Relaxed crystal structures

Sc2InO (Cmcm), relaxed in r2SCAN+rVV10:
{"group": "Cmcm", "cell": {"a": 4.21, "b": 15.554, "c": 4.23}, "sites": [["Sc", "4c", 0, 0.0841, 0.25], ["Sc", "4c", 0, 0.7501, 0.25], ["In", "4c", 0, 0.4228, 0.25], ["O", "4c", 0, 0.2177, 0.25]]}

Sc2SiAs (Cmcm), relaxed in r2SCAN+rVV10:
{"group": "Cmcm", "cell": {"a": 3.959, "b": 20.854, "c": 3.736}, "sites": [["Sc", "4c", 0, 0.0631, 0.25], ["Sc", "4c", 0, 0.3168, 0.25], ["Si", "4c", 0, 0.4608, 0.25], ["As", "4c", 0, 0.1877, 0.25]]}

Li3Sc4O5 (P-3m1), relaxed in r2SCAN+rVV10:
{"group": "P-3m1", "cell": {"a": 3.098, "c": 18.048}, "sites": [["O", "1a", 0, 0, 0], ["Sc", "2d", "1/3", "2/3", 0.0728], ["O", "2d", "2/3", "1/3", 0.1452], ["Sc", "2c", 0, 0, 0.215], ["O", "2d", "1/3", "2/3", 0.2805], ["Li", "2d", "2/3", "1/3", 0.3444], ["Li", "1b", 0, 0, 0.5]]}

Sc4Si3Te (Cmcm), relaxed in r2SCAN+rVV10:
{"group": "Cmcm", "cell": {"a": 3.978, "b": 42.752, "c": 3.731}, "sites": [["Sc", "4c", 0, 0.032, 0.25], ["Sc", "4c", 0, 0.4168, 0.25], ["Sc", "4c", 0, 0.6469, 0.25], ["Sc", "4c", 0, 0.8032, 0.25], ["Si", "4c", 0, 0.4814, 0.25], ["Si", "4c", 0, 0.0966, 0.25], ["Si", "4c", 0, 0.8657, 0.25], ["Te", "4c", 0, 0.7171, 0.25]]}

Sc4GeSi2Te (Cmcm), relaxed in r2SCAN+rVV10:
{"group": "Cmcm", "cell": {"a": 3.99, "b": 42.706, "c": 3.761}, "sites": [["Sc", "4c", 0, 0.0319, 0.25], ["Sc", "4c", 0, 0.4167, 0.25], ["Sc", "4c", 0, 0.6475, 0.25], ["Sc", "4c", 0, 0.8012, 0.25], ["Si", "4c", 0, 0.4814, 0.25], ["Si", "4c", 0, 0.096, 0.25], ["Ge", "4c", 0, 0.864, 0.25], ["Te", "4c", 0, 0.7177, 0.25]]}

Sc3ZrGaSi2Te (Cmcm), relaxed in r2SCAN+rVV10:
{"group": "Cmcm", "cell": {"a": 3.945, "b": 42.737, "c": 3.806}, "sites": [["Zr", "4c", 0, 0.0322, 0.25], ["Sc", "4c", 0, 0.4174, 0.25], ["Sc", "4c", 0, 0.6477, 0.25], ["Sc", "4c", 0, 0.8009, 0.25], ["Si", "4c", 0, 0.481, 0.25], ["Si", "4c", 0, 0.0971, 0.25], ["Ga", "4c", 0, 0.8648, 0.25], ["Te", "4c", 0, 0.718, 0.25]]}

Sc3ZrGaSi2Te (Cmcm), relaxed in r2SCAN:
{"group": "Cmcm", "cell": {"a": 3.95, "b": 43.319, "c": 3.811}, "sites": [["Zr", "4c", 0, 0.0318, 0.25], ["Sc", "4c", 0, 0.4183, 0.25], ["Sc", "4c", 0, 0.6462, 0.25], ["Sc", "4c", 0, 0.8034, 0.25], ["Si", "4c", 0, 0.4812, 0.25], ["Si", "4c", 0, 0.096, 0.25], ["Ga", "4c", 0, 0.8664, 0.25], ["Te", "4c", 0, 0.7161, 0.25]]}

Sc3ZrAlSi2Te (Cmcm), relaxed in r2SCAN+rVV10:
{"group": "Cmcm", "cell": {"a": 3.948, "b": 42.971, "c": 3.831}, "sites": [["Zr", "4c", 0, 0.0318, 0.25], ["Sc", "4c", 0, 0.418, 0.25], ["Sc", "4c", 0, 0.6483, 0.25], ["Sc", "4c", 0, 0.8004, 0.25], ["Si", "4c", 0, 0.4812, 0.25], ["Si", "4c", 0, 0.0967, 0.25], ["Al", "4c", 0, 0.8657, 0.25], ["Te", "4c", 0, 0.7184, 0.25]]}

Sc3ZrSi3Bi (Cmcm), relaxed in r2SCAN+rVV10:
{"group": "Cmcm", "cell": {"a": 3.997, "b": 42.075, "c": 3.782}, "sites": [["Zr", "4c", 0, 0.0321, 0.25], ["Sc", "4c", 0, 0.416, 0.25], ["Sc", "4c", 0, 0.6479, 0.25], ["Sc", "4c", 0, 0.7985, 0.25], ["Si", "4c", 0, 0.4807, 0.25], ["Si", "4c", 0, 0.0974, 0.25], ["Si", "4c", 0, 0.8647, 0.25], ["Bi", "4c", 0, 0.7198, 0.25]]}
